Relaxed structures from a DFT study of these cases:
- an O vacancy with added F near the interface of HfO2/SiO2 on Si0.75Ge0.25(001) strained to Si
- an O vacancy near the interface of HfO2/SiO2 on Si0.75Ge0.25(001) strained to Si

They can include metastable forms and reference structures, such as a clean host or a free molecule. Learned potentials proposed many of the starting structures, and made any amorphous part.

A periodic cell (FGe22H4Hf33O129Si100, charge +1), relaxed in r2SCAN:
289
Lattice="10.8885 0 0 0 10.8885 0 1.0626 -0.3853 38.1647" pbc="T T T"
O 2.841 2.773 0.092
O 8.308 8.144 0.141
Si 4.049 3.868 0.219
Si 9.477 9.276 0.198
Si 1.592 1.755 0.323
Si 1.998 7.061 0.288
Si 4.068 9.396 0.276
Si 7.205 6.985 0.398
Si 7.504 1.809 0.481
Si 9.143 3.58 0.482
Ge 2.825 0.063 1.538
Si 0.243 8.142 1.496
Si 8.516 0.059 1.631
Si 5.677 2.779 1.604
Si 3.071 5.512 1.635
Ge 5.586 8.185 1.625
Ge 8.301 5.395 1.733
Ge 0.064 2.759 1.761
Si 4.292 1.381 2.932
Ge 1.555 4.218 2.989
Si 9.806 6.796 2.957
Si 1.517 9.527 2.964
Ge 7.017 9.621 2.961
Si 6.912 4.096 3.131
Si 4.333 6.813 3.106
Si 9.764 1.3 3.172
Ge 2.928 2.742 4.349
Ge 8.399 8.167 4.34
Si 5.611 0.046 4.367
Si 8.342 2.719 4.423
Si 0.199 5.512 4.429
Si 2.908 8.206 4.364
Si 0.256 -0.04 4.464
Si 5.647 5.478 4.51
Si 6.972 1.372 5.748
Si 1.563 6.858 5.749
Si 1.585 1.374 5.796
Si 4.253 4.109 5.779
Si 9.731 4.101 5.773
Si 7.039 6.837 5.816
Si 9.738 9.525 5.768
Si 4.282 9.553 5.761
Ge 8.353 0.009 7.131
Ge 5.606 2.72 7.138
Si 2.963 0.048 7.158
Si 0.205 2.737 7.152
Ge 2.9 5.485 7.155
Si 8.406 5.478 7.163
Si 5.653 8.199 7.158
Ge 11.065 8.152 7.163
Si 9.733 1.376 8.521
Si 1.537 4.109 8.543
Ge 6.994 4.123 8.53
Si 4.311 6.823 8.537
Ge 1.565 9.573 8.534
Si 4.288 1.374 8.581
Si 9.719 6.804 8.591
Si 7.005 9.541 8.554
Si 5.687 0.03 9.928
Si 11.034 0.009 9.906
Ge 8.351 2.705 9.944
Si 2.941 2.795 9.895
Si 5.623 5.467 9.935
Si 11.086 5.452 9.944
Ge 2.958 8.178 9.947
Si 8.358 8.19 9.935
Si 1.549 1.399 11.132
Si 9.697 4.113 11.283
Si 1.555 6.81 11.317
Si 6.98 6.83 11.273
Si 9.692 9.547 11.345
Si 4.363 9.568 11.284
Si 6.995 1.345 11.392
Si 4.302 4.114 11.351
Ge 2.955 0.111 12.51
Ge 11.051 2.661 12.545
Si 2.954 5.521 12.694
Ge 8.32 5.482 12.688
Ge 5.675 8.179 12.736
Si 11.102 8.194 12.673
Si 8.341 -0.015 12.793
Si 5.642 2.722 12.758
Ge 1.552 4.065 13.897
Si 1.645 9.603 13.88
Si 4.278 1.328 14.088
Si 9.769 1.321 14.067
Si 9.768 6.83 14.063
Si 7.001 4.069 14.154
Si 4.194 6.931 14.17
Ge 6.999 9.545 14.335
Si 2.633 2.499 15.247
Si 0.539 0.179 15.305
Si 10.921 5.203 15.26
Si 8.719 2.947 15.352
Si 5.707 5.641 15.379
Si 3.239 8.779 15.381
Si 5.04 10.423 15.433
Si 8.363 7.952 15.579
O 1.563 1.372 15.764
O 9.802 4.105 15.814
F 7.064 6.75 15.833
H 0.792 5.831 16.359
O 3.073 3.314 16.578
O 8.184 2.163 16.677
O 11.151 10.232 16.694
H 5.305 -0.04 16.836
O 2.445 8.651 16.836
O 5.177 5.474 16.89
O 8.838 8.016 17.131
Si 1.243 9.372 17.691
O 6.485 3.559 17.992
Si 2.597 3.383 18.131
Si 7.858 2.705 18.175
O 1.072 3.979 18.228
O 10.021 5.891 18.162
Si 5.338 4.656 18.292
Si 9.766 7.472 18.39
O 11.178 8.25 18.362
O 2.691 1.907 18.75
O 9.23 3.453 18.65
O 3.841 4.237 18.769
Si 10.504 4.475 18.829
O 1.926 10.285 18.829
O 7.407 1.513 19.137
O 5.981 5.571 19.449
Si 2.059 0.767 19.7
O 8.976 7.729 19.795
O 0.564 1.3 20.058
O 6.663 10.066 20.143
Si 7.523 0.542 20.422
O 10.732 4.73 20.389
O 9.127 0.274 20.563
O 2.927 0.559 21.034
Si 6.402 5.19 20.98
Si 10.379 1.04 21.218
O 7.841 4.519 21.227
Si 9.191 7.994 21.396
Hf 5.994 8.807 21.497
O 5.286 4.161 21.583
O 6.401 6.667 21.666
O 10.38 8.947 21.711
O 7.082 1.199 21.817
O 3.25 5.749 21.815
Hf 9.719 4.463 22.011
O 4.142 8.22 22.005
O 10.022 2.42 22.062
O 9.316 6.581 22.237
O 7.864 8.586 22.227
O 2.865 3.128 22.317
Si 3.891 4.361 22.349
O 1.547 7.689 22.303
O 11.016 0.271 22.495
Si 3.013 7.181 22.52
O 5.37 10.287 22.744
Hf 3.158 1.026 22.955
O 11.299 4.813 23.305
Hf 0.69 9.225 23.278
O 2.578 9.946 23.443
Hf 7.586 6.647 23.508
Hf 6.58 0.844 23.712
O 4.907 1.959 23.751
O 1.589 1.804 23.88
O 3.84 4.599 24.003
O 6.474 5.013 23.967
Hf 10.433 1.528 24.128
O 8.864 4.862 24.105
O 8.408 1.978 24.168
O 3.351 7.21 24.194
O 5.878 7.624 24.186
Hf 1.848 3.819 24.334
Hf 4.428 9.198 24.3
O 11.466 7.819 24.813
Hf 10.434 6.025 24.902
O 10.638 10.589 24.892
O 8.74 7.453 24.952
Hf 5.039 5.921 25.137
O 6.22 10.142 25.055
O 3.715 0.327 25.209
Hf 7.5 3.604 25.17
O 11.003 3.068 25.413
O 1.385 5.471 25.627
O 6.583 1.666 25.712
Hf 4.544 2.193 25.89
O 2.717 3.001 26.053
O 5.586 4.008 26.074
Hf 2.156 7.309 26.171
O 3.716 8.765 26.194
O 6.704 6.263 26.469
O 3.762 6.019 26.661
O 8.601 9.763 26.684
O 9.793 5.985 26.772
Hf 6.814 -0.258 26.927
O 1.454 0.767 27.003
Hf 8.298 7.581 26.951
O 1.278 9.109 27.026
Hf 10.519 10.411 26.951
O 7.996 3.749 27.059
Hf 3.014 10.466 27.069
O 9.922 1.446 27.184
Hf 0.937 2.706 27.319
O 4.691 0.873 27.509
O 6.497 8.798 27.716
Hf 6.509 4.907 28.045
O 1.945 6.893 28.227
O 9.97 7.935 28.183
O 7.267 1.121 28.351
O 10.388 3.903 28.359
Hf 8.875 2.485 28.535
O 2.243 3.777 28.474
O 4.907 3.649 28.592
Hf 3.376 5.46 28.648
O 8.019 6.165 28.702
Hf 9.952 5.843 28.915
O 5.223 6.372 29.001
O 2.765 9.713 29.025
O 10.618 10.325 29.03
Hf 0.831 8.501 29.137
Hf 5.598 1.871 29.361
O 0.921 1.856 29.5
Hf 5.765 8.312 29.549
O 7.297 3.462 29.557
O 5.409 10.467 29.81
O 3.73 1.496 30.051
O 11.068 6.925 30.273
O 9.275 1.872 30.429
Hf 2.354 2.955 30.357
O 2.907 5.098 30.534
O 7.381 8.188 30.526
Hf 10.897 0.479 30.742
Hf 3.609 10.35 30.676
O 9.533 4.659 30.89
O 4.399 8.456 31.044
O 0.912 9.351 31.044
O 5.848 2.496 31.392
Hf 7.925 3.234 31.55
O 1.944 0.848 31.755
O 1.05 3.679 31.805
Si 10.572 4.495 32.109
Si 7.706 8.393 32.096
O 3.496 3.367 32.227
O 7.068 4.918 32.226
Hf 11.158 7.857 32.298
O 9.876 0.083 32.432
O 2.387 7.201 32.415
O 9.166 7.831 32.366
O 7.456 9.941 32.464
Hf 2.509 5.173 32.612
Si 4.828 2.59 32.667
O 7.8 1.696 32.785
O 11.228 5.802 32.779
O 6.492 7.58 32.911
O 3.208 9.827 32.853
O 4.26 1.106 33.04
Si 8.402 0.235 33.074
Si 2.745 0.465 33.143
O 4.716 5.931 33.093
Hf 4.048 7.94 33.115
O 9.748 3.575 33.206
Si 6.366 5.927 33.24
O 5.436 3.31 34.001
O 11.195 8.71 34.091
O 1.92 0.772 34.461
O 2.428 5.175 34.576
O 8.255 0.051 34.699
O 7.176 5.826 34.655
Si 9.969 3.423 34.866
O 3.409 7.59 34.974
O 11.497 2.875 35.209
O 8.779 2.496 35.414
O 9.631 4.902 35.413
O 9.252 7.458 35.4
O 3.48 2.534 35.485
Si 5.107 2.788 35.525
Si 10.753 8.125 35.518
Si 1.947 1.955 35.577
Si 8.482 6.048 35.606
Si 2.43 6.428 35.594
Si 7.796 1.227 35.704
O 6.184 1.555 35.666
O 11.814 6.962 35.888
O 5.44 3.783 36.781
O 10.81 9.201 36.769
O 1.849 1.267 37.045
O 2.842 5.853 37.066
O 7.87 5.971 37.113
O 8.117 0.762 37.212
H 5.786 9.586 37.238
H 10.71 3.641 37.336
O 4.014 7.915 37.972

A periodic cell (FGe22H4Hf33O129Si100, charge +1), relaxed in r2SCAN:
289
Lattice="10.8885 0 0 0 10.8885 0 1.0626 -0.3853 38.1647" pbc="T T T"
O 2.805 2.814 0.093
O 8.268 8.186 0.129
Si 4.022 3.899 0.21
Si 9.448 9.306 0.182
Si 1.564 1.786 0.321
Si 1.966 7.089 0.284
Si 4.024 9.431 0.25
Si 7.174 7.016 0.381
Si 7.477 1.84 0.474
Si 9.111 3.614 0.466
Ge 2.793 0.097 1.525
Si 0.207 8.172 1.484
Si 8.49 0.093 1.619
Si 5.647 2.813 1.592
Si 3.046 5.548 1.627
Ge 5.546 8.22 1.593
Ge 10.918 2.796 1.746
Ge 8.269 5.429 1.716
Si 4.254 1.42 2.914
Si 9.764 6.835 2.942
Si 1.477 9.567 2.948
Ge 6.971 9.662 2.929
Ge 1.515 4.261 2.969
Si 6.876 4.139 3.115
Si 4.3 6.86 3.091
Si 9.727 1.343 3.159
Si 5.568 0.086 4.341
Ge 2.886 2.784 4.324
Si 2.868 8.25 4.346
Ge 8.347 8.21 4.309
Si 0.217 0.003 4.447
Si 8.303 2.764 4.406
Si 0.158 5.554 4.408
Si 5.612 5.526 4.493
Si 6.923 1.418 5.718
Si 4.206 4.158 5.746
Si 1.516 6.904 5.725
Si 4.236 9.605 5.74
Si 9.682 9.569 5.732
Si 1.542 1.425 5.776
Si 9.688 4.151 5.755
Si 6.995 6.893 5.801
Si 2.916 0.101 7.136
Ge 8.3 0.053 7.095
Ge 5.557 2.77 7.103
Si 11.051 2.79 7.133
Ge 2.85 5.527 7.124
Si 8.367 5.537 7.141
Ge 11.005 8.198 7.125
Si 5.597 8.252 7.141
Si 9.672 1.425 8.477
Si 1.493 4.165 8.528
Ge 6.934 4.19 8.485
Si 4.243 6.873 8.507
Ge 1.491 9.629 8.487
Si 6.952 9.599 8.528
Si 4.235 1.44 8.554
Si 9.684 6.855 8.578
Si 5.633 0.1 9.896
Si 10.971 0.066 9.864
Ge 8.306 2.782 9.88
Si 2.895 2.857 9.884
Si 5.56 5.521 9.898
Si 11.059 5.512 9.942
Ge 2.848 8.213 9.898
Si 8.302 8.241 9.901
Si 1.476 1.462 11.093
Si 9.652 4.165 11.241
Si 6.936 6.86 11.225
Si 4.25 9.628 11.181
Si 6.923 1.472 11.332
Si 4.243 4.197 11.345
Si 9.638 9.597 11.302
Si 1.498 6.871 11.362
Ge 2.854 0.138 12.45
Ge 11.01 2.733 12.526
Ge 8.266 5.497 12.645
Ge 5.527 8.189 12.603
Si 8.33 0.133 12.682
Si 2.947 5.61 12.749
Si 10.992 8.247 12.701
Si 5.6 2.837 12.756
Ge 1.487 4.16 13.903
Si 1.572 9.646 13.868
Ge 6.609 9.895 13.899
Si 4.144 1.437 13.969
Si 9.728 1.394 14.054
Si 9.606 6.874 14.064
Si 6.952 4.177 14.187
Si 4.269 6.982 14.248
Si 2.554 2.564 15.225
Si 10.824 5.277 15.241
Si 0.479 0.229 15.299
Si 8.663 3.002 15.343
Si 3.164 8.819 15.364
Si 4.863 10.572 15.36
Si 6.035 5.96 15.5
F 7.615 8.979 15.57
O 1.49 1.438 15.75
O 9.738 4.163 15.82
Si 8.05 7.383 15.785
H 0.683 5.929 16.337
O 3.145 3.267 16.554
H 5.389 0.109 16.684
O 8.207 2.164 16.665
O 11.089 10.292 16.688
O 2.357 8.679 16.809
O 5.366 5.6 16.956
O 8.644 7.485 17.288
Si 1.143 9.381 17.674
O 6.636 3.611 18.042
Si 2.733 3.306 18.126
Si 7.949 2.67 18.193
O 1.207 3.877 18.268
Si 5.465 4.694 18.297
O 10.233 5.767 18.323
O 11.038 8.257 18.275
Si 9.758 7.29 18.47
O 2.811 1.818 18.735
O 9.367 3.325 18.674
O 3.978 4.177 18.723
O 1.837 10.252 18.841
Si 10.654 4.32 18.916
O 7.457 1.469 19.132
O 6.028 5.577 19.519
Si 2.1 0.73 19.699
O 9.014 7.589 19.888
O 0.643 1.348 20.094
O 6.757 10.008 20.157
Si 7.599 0.5 20.421
O 10.858 4.527 20.485
O 9.211 0.257 20.551
O 2.971 0.488 21.028
Si 6.456 5.146 21.026
Si 10.451 1.017 21.235
O 7.902 4.476 21.246
Si 9.24 7.921 21.466
Hf 6.063 8.752 21.506
O 5.343 4.108 21.619
O 6.46 6.612 21.735
O 10.416 8.902 21.74
O 7.154 1.146 21.823
O 3.302 5.695 21.834
O 4.209 8.164 22.029
O 10.053 2.357 22.124
Hf 9.761 4.4 22.063
O 2.909 3.074 22.316
O 9.385 6.523 22.325
O 1.606 7.649 22.3
O 7.913 8.527 22.282
Si 3.937 4.303 22.367
O 11.102 0.228 22.493
Si 3.068 7.13 22.533
O 5.441 10.224 22.747
Hf 3.188 0.98 22.95
O 11.339 4.772 23.344
Hf 0.747 9.178 23.287
O 2.635 9.897 23.447
Hf 7.621 6.595 23.567
Hf 6.627 0.797 23.714
O 4.945 1.897 23.744
O 1.636 1.763 23.901
O 3.877 4.534 24.024
O 6.509 4.953 23.999
Hf 10.477 1.477 24.146
O 8.448 1.923 24.2
O 8.9 4.806 24.159
O 3.392 7.154 24.208
O 5.917 7.571 24.238
Hf 4.478 9.147 24.309
Hf 1.885 3.774 24.362
O 11.516 7.773 24.819
Hf 10.471 5.988 24.927
O 10.676 10.533 24.898
O 8.784 7.42 24.991
O 6.253 10.102 25.066
O 3.745 0.286 25.22
Hf 7.534 3.549 25.202
Hf 5.069 5.866 25.162
O 11.038 3.015 25.432
O 6.609 1.621 25.722
O 1.418 5.426 25.658
Hf 4.571 2.147 25.884
O 2.749 2.959 26.082
O 5.615 3.958 26.107
Hf 2.193 7.269 26.188
O 3.745 8.728 26.201
O 6.738 6.218 26.49
O 3.796 5.979 26.684
O 8.626 9.728 26.701
O 9.83 5.948 26.798
Hf 6.844 10.598 26.937
O 1.476 0.727 27.013
Hf 8.326 7.546 26.978
O 1.306 9.07 27.036
Hf 10.546 10.37 26.962
O 8.024 3.712 27.088
Hf 3.041 10.43 27.072
O 9.943 1.404 27.196
Hf 0.963 2.666 27.339
O 4.71 0.848 27.519
O 6.516 8.768 27.727
Hf 6.536 4.874 28.071
O 1.977 6.862 28.244
O 9.998 7.907 28.198
O 7.285 1.087 28.368
O 10.413 3.862 28.378
O 2.263 3.747 28.494
Hf 8.901 2.444 28.55
O 4.925 3.635 28.631
Hf 3.408 5.423 28.67
O 8.049 6.131 28.724
Hf 9.982 5.805 28.928
O 5.25 6.347 29.022
O 2.79 9.682 29.031
O 10.643 10.292 29.041
Hf 0.861 8.469 29.147
Hf 5.613 1.841 29.372
O 0.94 1.821 29.511
O 7.319 3.423 29.571
Hf 5.777 8.291 29.558
O 5.422 10.446 29.826
O 3.744 1.471 30.064
O 11.094 6.895 30.285
O 9.296 1.841 30.448
Hf 2.366 2.927 30.373
O 7.398 8.177 30.527
O 2.916 5.075 30.552
Hf 3.619 10.327 30.685
Hf 10.913 0.448 30.755
O 9.547 4.635 30.894
O 4.409 8.433 31.054
O 0.938 9.325 31.053
O 5.86 2.469 31.403
Hf 7.939 3.207 31.56
O 1.958 0.826 31.765
O 1.058 3.652 31.819
Si 10.582 4.473 32.115
Si 7.718 8.368 32.099
O 3.503 3.342 32.239
O 7.073 4.894 32.221
Hf 11.17 7.832 32.3
O 9.888 0.053 32.446
O 2.395 7.179 32.426
O 9.177 7.801 32.367
O 7.468 9.913 32.481
Hf 2.518 5.151 32.623
Si 4.838 2.568 32.674
O 7.811 1.67 32.795
O 11.237 5.779 32.79
O 6.498 7.555 32.903
O 3.221 9.807 32.867
Si 8.413 0.21 33.086
O 4.271 1.087 33.059
O 4.719 5.908 33.097
Hf 4.058 7.92 33.119
Si 2.757 0.446 33.154
O 9.744 3.561 33.208
Si 6.37 5.903 33.233
O 5.441 3.303 34.002
O 11.201 8.704 34.085
O 1.923 0.759 34.466
O 2.428 5.165 34.589
O 7.18 5.808 34.649
O 8.257 0.039 34.713
Si 9.963 3.416 34.867
O 3.414 7.579 34.98
O 11.491 2.869 35.203
O 8.772 2.492 35.416
O 9.63 4.897 35.413
O 9.252 7.455 35.391
O 3.475 2.53 35.483
Si 5.101 2.786 35.523
Si 10.75 8.126 35.51
Si 1.942 1.952 35.572
Si 8.481 6.045 35.598
Si 2.427 6.425 35.596
Si 7.788 1.224 35.703
O 6.176 1.552 35.67
O 11.812 6.967 35.891
O 5.427 3.792 36.773
O 10.795 9.213 36.754
O 1.832 1.275 37.043
O 2.828 5.857 37.075
O 7.859 5.983 37.101
O 8.1 0.768 37.217
H 5.732 9.622 37.208
H 10.686 3.672 37.322
O 3.961 7.954 37.959

A periodic cell (FGe22H4Hf33O129Si100, charge +1), relaxed in r2SCAN:
289
Lattice="10.8885 0 0 0 10.8885 0 1.0626 -0.3853 38.1647" pbc="T T T"
O 2.839 2.754 0.093
O 8.305 8.125 0.142
Si 4.046 3.851 0.22
Si 9.472 9.258 0.199
Si 1.589 1.738 0.32
Si 1.992 7.042 0.288
Si 4.065 9.376 0.269
Si 7.199 6.967 0.396
Si 7.499 1.787 0.478
Si 9.139 3.556 0.477
Ge 2.82 0.042 1.529
Si 0.238 8.12 1.494
Si 8.509 0.037 1.631
Si 5.673 2.756 1.6
Si 3.065 5.492 1.635
Ge 5.579 8.166 1.621
Ge 8.296 5.372 1.723
Ge 0.059 2.737 1.758
Si 4.288 1.356 2.925
Ge 1.549 4.194 2.986
Si 9.8 6.769 2.951
Si 1.515 9.505 2.957
Ge 7.011 9.597 2.958
Si 6.912 4.071 3.122
Si 4.33 6.792 3.102
Si 9.76 1.277 3.168
Ge 2.922 2.715 4.341
Ge 8.39 8.137 4.333
Si 5.602 0.021 4.361
Si 8.339 2.695 4.417
Si 0.191 5.487 4.423
Si 2.902 8.182 4.358
Si 5.646 5.452 4.498
Si 0.252 10.823 4.456
Si 6.967 1.345 5.737
Si 1.554 6.835 5.74
Si 1.582 1.345 5.79
Si 4.25 4.086 5.762
Si 9.727 4.073 5.769
Si 7.034 6.803 5.813
Si 4.275 9.528 5.757
Si 9.732 9.495 5.753
Ge 8.346 -0.025 7.112
Si 0.202 2.707 7.146
Ge 5.599 2.696 7.12
Ge 2.896 5.459 7.136
Si 5.639 8.162 7.148
Si 2.954 0.018 7.156
Si 8.406 5.448 7.163
Ge 11.055 8.127 7.155
Si 9.729 1.333 8.502
Si 1.544 4.082 8.526
Ge 6.984 4.092 8.52
Si 4.287 6.796 8.532
Ge 1.55 9.543 8.531
Si 7.003 9.496 8.528
Si 4.285 1.353 8.566
Si 9.722 6.775 8.592
Si 5.678 -0.017 9.884
Si 11.019 -0.027 9.906
Ge 8.344 2.657 9.915
Si 2.937 2.769 9.887
Si 5.609 5.441 9.917
Si 11.115 5.43 9.934
Si 8.347 8.155 9.928
Ge 2.924 8.143 9.954
Si 1.54 1.373 11.118
Si 9.716 4.068 11.219
Si 4.343 9.548 11.248
Si 7.007 1.259 11.348
Si 4.296 4.097 11.343
Si 6.941 6.812 11.258
Si 1.547 6.778 11.372
Si 9.681 9.501 11.35
Ge 2.938 0.078 12.495
Ge 11.055 2.648 12.526
Ge 8.345 5.452 12.597
Si 5.625 2.624 12.674
Si 2.984 5.5 12.747
Si 11.034 8.134 12.73
Ge 5.645 8.194 12.713
Si 8.324 -0.082 12.805
Si 7.218 3.814 13.887
Ge 1.528 4.063 13.898
Si 1.62 9.569 13.869
Si 9.808 1.248 14.027
Si 4.259 1.308 14.072
Si 9.62 6.785 14.118
Si 4.202 6.986 14.204
Ge 6.974 9.479 14.356
F 6.241 4.694 15.116
Si 2.629 2.504 15.236
Si 0.562 0.165 15.289
Si 8.792 2.838 15.339
Si 10.874 5.189 15.252
Si 3.197 8.809 15.4
Si 5.025 10.424 15.426
Si 5.894 6.336 15.685
Si 7.998 7.656 15.651
O 1.579 1.361 15.755
O 9.81 4.041 15.818
H 0.755 5.828 16.337
O 3.09 3.318 16.56
O 8.132 2.167 16.665
O 11.113 10.265 16.68
H 5.299 -0.018 16.821
O 2.389 8.668 16.849
O 5.293 5.913 17.119
O 8.638 7.867 17.163
Si 1.173 9.393 17.693
O 6.519 3.731 17.896
Si 7.827 2.78 18.148
Si 2.631 3.415 18.117
O 1.098 3.998 18.225
O 10.03 5.884 18.167
Si 5.381 4.808 18.32
O 11.055 8.291 18.316
Si 9.672 7.449 18.374
O 9.238 3.454 18.625
O 3.878 4.31 18.699
O 2.72 1.947 18.766
Si 10.518 4.472 18.824
O 1.86 10.319 18.826
O 7.311 1.64 19.152
O 6.009 5.584 19.567
Si 2.052 0.803 19.696
O 8.932 7.699 19.813
O 0.572 1.366 20.071
O 6.662 10.128 20.142
Si 7.496 0.627 20.408
O 10.732 4.715 20.389
O 9.108 0.378 20.51
O 2.918 0.574 21.031
Si 6.416 5.189 21.081
Si 10.37 1.088 21.213
O 7.855 4.519 21.305
Si 9.191 8.002 21.399
Hf 6.016 8.84 21.487
O 5.296 4.149 21.651
O 6.411 6.679 21.742
O 10.39 8.957 21.672
O 7.074 1.248 21.825
O 3.274 5.763 21.827
Hf 9.743 4.493 22.033
O 4.17 8.237 22.024
O 10.031 2.452 22.089
O 7.874 8.615 22.233
O 2.855 3.148 22.337
O 9.329 6.607 22.269
O 1.569 7.709 22.286
Si 3.89 4.372 22.383
O 10.979 0.282 22.483
Si 3.032 7.197 22.525
O 5.392 10.299 22.743
Hf 3.152 1.039 22.956
O 11.315 4.847 23.324
Hf 0.691 9.236 23.257
O 2.576 9.963 23.435
Hf 7.595 6.672 23.548
Hf 6.583 0.868 23.717
O 4.901 1.97 23.758
O 1.581 1.808 23.881
O 3.834 4.612 24.032
O 6.482 5.03 23.989
Hf 10.429 1.534 24.133
O 8.874 4.885 24.137
O 8.408 1.992 24.18
O 3.358 7.224 24.199
O 5.888 7.642 24.238
Hf 4.438 9.21 24.301
Hf 1.844 3.826 24.352
O 11.482 7.832 24.799
Hf 10.441 6.047 24.923
O 10.639 10.592 24.889
O 8.758 7.484 24.982
O 6.221 10.163 25.058
O 3.712 0.337 25.21
Hf 7.507 3.62 25.186
Hf 5.045 5.935 25.157
O 11.002 3.077 25.42
O 1.388 5.484 25.649
O 6.582 1.682 25.719
Hf 4.545 2.205 25.893
O 2.715 3.005 26.064
O 5.588 4.019 26.091
Hf 2.162 7.325 26.174
O 3.718 8.78 26.195
O 6.715 6.266 26.486
O 3.766 6.037 26.674
O 8.6 9.776 26.699
O 9.8 5.998 26.792
Hf 6.812 -0.248 26.932
Hf 10.521 10.421 26.95
O 1.451 0.775 27.005
Hf 8.299 7.595 26.974
O 1.276 9.116 27.029
O 7.999 3.758 27.076
Hf 3.014 10.477 27.07
O 9.921 1.454 27.185
Hf 0.934 2.714 27.326
O 4.691 0.881 27.511
O 6.495 8.806 27.721
Hf 6.511 4.913 28.062
O 1.948 6.907 28.234
O 9.966 7.946 28.203
O 7.265 1.128 28.358
O 10.388 3.907 28.37
Hf 8.876 2.488 28.542
O 2.241 3.788 28.48
O 4.905 3.656 28.606
Hf 3.374 5.47 28.655
O 8.02 6.169 28.722
Hf 9.953 5.846 28.927
O 5.223 6.379 29.011
O 2.764 9.722 29.026
O 10.623 10.335 29.031
Hf 0.832 8.508 29.142
Hf 5.597 1.877 29.367
O 0.923 1.862 29.503
O 7.297 3.463 29.566
Hf 5.761 8.319 29.553
O 5.407 10.472 29.815
O 3.728 1.5 30.055
O 11.074 6.928 30.281
O 9.276 1.875 30.436
Hf 2.355 2.962 30.359
O 2.905 5.105 30.54
O 7.378 8.192 30.527
Hf 10.898 0.484 30.745
Hf 3.606 10.355 30.679
O 9.532 4.661 30.899
O 4.396 8.46 31.049
O 0.913 9.355 31.048
O 5.849 2.494 31.398
Hf 7.926 3.234 31.556
O 1.944 0.85 31.757
O 1.05 3.681 31.809
Si 10.572 4.495 32.116
Si 7.704 8.394 32.097
O 3.497 3.37 32.229
O 7.065 4.919 32.226
Hf 11.157 7.859 32.299
O 9.876 0.081 32.433
O 2.385 7.204 32.421
O 9.164 7.833 32.367
O 7.453 9.943 32.463
Hf 2.508 5.175 32.614
Si 4.826 2.59 32.67
O 7.801 1.696 32.792
O 11.226 5.804 32.787
O 6.49 7.581 32.912
O 3.205 9.827 32.858
O 4.256 1.107 33.044
Si 8.402 0.233 33.074
Si 2.743 0.465 33.145
O 4.713 5.932 33.094
Hf 4.045 7.942 33.119
O 9.748 3.573 33.211
Si 6.363 5.927 33.239
O 5.433 3.309 34.005
O 11.193 8.708 34.095
O 1.914 0.769 34.462
O 2.428 5.168 34.577
O 8.256 0.043 34.698
O 7.173 5.824 34.654
Si 9.967 3.417 34.87
O 3.408 7.584 34.979
O 11.495 2.872 35.213
O 8.78 2.487 35.419
O 9.627 4.895 35.418
O 9.25 7.451 35.402
O 3.478 2.527 35.488
Si 5.105 2.78 35.526
Si 10.751 8.117 35.519
Si 1.944 1.95 35.578
Si 8.478 6.042 35.606
Si 2.429 6.421 35.595
Si 7.795 1.218 35.703
O 6.183 1.548 35.665
O 11.812 6.955 35.889
O 5.438 3.771 36.785
O 10.806 9.191 36.774
O 1.845 1.257 37.043
O 2.836 5.836 37.065
O 7.861 5.962 37.11
O 8.113 0.744 37.209
H 5.782 9.562 37.229
H 10.711 3.615 37.332
O 4.009 7.894 37.972
